Relaxed surfaces of InLu3O6 (Ia-3)

Miller indices refer to the conventional cell with roughly a = 10.3 Å. A slab's termination, or an adsorbate's site, needn't be the most stable one. Unless it was free, the lattice is the bulk crystal's, which may come from another functional.

A (111) slab (16 In, 48 Lu and 96 O atoms), relaxed in r2SCAN:
160
Lattice="14.5907 0 0 7.2954 12.636 0 0 0 26.247" pbc="T T F"
O 14.582 2.019 7.66
O 9.048 11.634 7.66
O 20.142 11.619 7.66
O 3.712 1.916 7.999
O 11.075 2.257 7.999
O 7.099 8.463 7.999
O 7.105 2.16 8.096
O 9.168 5.074 8.096
O 5.613 5.403 8.096
O 12.538 5.068 8.176
O 18.524 8.325 8.176
O 12.71 11.88 8.176
In 0 0 8.375
Lu 9.125 2.928 8.464
Lu 5.268 3.269 8.464
Lu 7.493 6.439 8.464
Lu 11.296 0.161 8.567
Lu 1.787 2.772 8.567
Lu 8.803 9.702 8.567
Lu 12.976 3.005 8.733
Lu 20.091 9.735 8.733
Lu 10.705 12.531 8.733
In 7.184 0.112 8.771
In 10.902 6.165 8.771
In 3.801 6.359 8.771
Lu 14.256 6.139 9.004
Lu 16.737 9.277 9.004
Lu 12.779 9.857 9.004
O 16.182 7.127 9.096
O 12.672 7.694 9.096
O 14.918 10.451 9.096
O 9.189 0.695 9.284
O 3.303 4.331 9.284
O 9.394 7.61 9.284
O 14.908 4.127 9.495
O 10.711 10.297 9.495
O 18.153 10.847 9.495
O 12.881 0.919 9.712
O 1.651 1.021 9.712
O 7.354 10.695 9.712
O 5.632 3.166 10.577
O 9.033 3.294 10.577
O 7.221 6.176 10.577
O 6.965 0.06 10.938
O 11.057 6.002 10.938
O 3.865 6.574 10.938
O 12.61 3.442 10.982
O 19.895 9.2 10.982
O 11.267 12.63 10.982
O 14.289 6.352 11.129
O 16.536 9.199 11.129
O 12.947 9.721 11.129
Lu 8.875 1.181 11.43
Lu 3.881 4.359 11.43
Lu 9.13 7.095 11.43
Lu 16.385 7.04 11.455
Lu 12.495 7.562 11.455
Lu 14.892 10.67 11.455
In 7.295 4.212 11.622
In 14.559 4.16 11.642
In 18.3 10.528 11.642
In 10.914 10.584 11.642
Lu 2.062 0.883 11.815
Lu 5.431 1.336 11.839
Lu 12.795 1.344 11.815
Lu 10.718 4.035 11.839
Lu 5.737 7.265 11.839
Lu 7.029 10.408 11.815
O 14.844 2.064 12.152
O 8.956 11.384 12.152
O 19.972 11.823 12.152
O 16.529 4.962 12.272
O 10.623 8.477 12.272
O 16.62 11.834 12.272
O 10.696 1.85 12.423
O 3.55 2.448 12.423
O 7.64 8.338 12.423
O 7.364 2.278 12.667
O 5.586 5.12 12.667
O 8.936 5.239 12.667
O 12.95 7.397 13.58
O 16.3 7.516 13.58
O 14.522 10.358 13.58
O 14.246 4.298 13.825
O 18.336 10.188 13.825
O 11.19 10.786 13.825
O 5.266 0.802 13.975
O 11.263 4.159 13.975
O 5.357 7.674 13.975
O 1.914 0.813 14.095
O 12.93 1.252 14.095
O 7.042 10.572 14.095
Lu 14.857 2.228 14.432
Lu 16.149 5.371 14.408
Lu 11.168 8.601 14.408
Lu 9.091 11.291 14.432
Lu 16.455 11.3 14.408
Lu 19.824 11.753 14.432
In 3.586 2.108 14.605
In 10.972 2.052 14.605
In 14.591 8.424 14.625
In 7.327 8.476 14.605
Lu 6.994 1.966 14.792
Lu 9.391 5.074 14.792
Lu 12.756 5.541 14.817
Lu 5.501 5.596 14.792
Lu 18.005 8.277 14.817
Lu 13.011 11.455 14.817
O 8.939 2.915 15.118
O 5.351 3.437 15.118
O 7.597 6.284 15.118
O 10.619 0.006 15.265
O 1.991 3.436 15.265
O 18.022 6.062 15.309
O 10.83 6.634 15.309
O 9.276 9.194 15.265
O 14.921 12.576 15.309
O 14.665 6.46 15.67
O 12.853 9.342 15.67
O 16.254 9.47 15.67
O 14.532 1.941 16.535
O 20.235 11.615 16.535
O 9.005 11.716 16.535
O 3.733 1.789 16.752
O 11.175 2.339 16.752
O 6.978 8.509 16.752
O 12.492 5.026 16.963
O 18.583 8.305 16.963
O 12.698 11.941 16.963
O 6.968 2.185 17.151
Lu 9.107 2.779 17.243
Lu 5.149 3.359 17.243
O 9.214 4.942 17.151
O 5.704 5.509 17.151
Lu 7.63 6.497 17.243
Lu 11.181 0.105 17.515
Lu 1.795 2.901 17.515
In 18.085 6.277 17.476
In 10.984 6.471 17.476
Lu 8.91 9.631 17.515
In 14.702 12.524 17.476
Lu 13.083 2.934 17.68
Lu 20.099 9.864 17.68
Lu 10.59 12.475 17.68
Lu 14.393 6.197 17.783
Lu 16.618 9.367 17.783
Lu 12.761 9.708 17.783
In 0 0 17.872
O 9.176 0.756 18.071
O 3.362 4.311 18.071
O 9.348 7.568 18.071
O 14.787 4.173 18.248
O 16.273 7.233 18.151
O 12.718 7.562 18.151
O 10.811 10.379 18.248
O 14.781 10.476 18.151
O 18.174 10.72 18.248
O 1.744 1.017 18.587
O 12.838 1.002 18.587
O 7.304 10.617 18.587
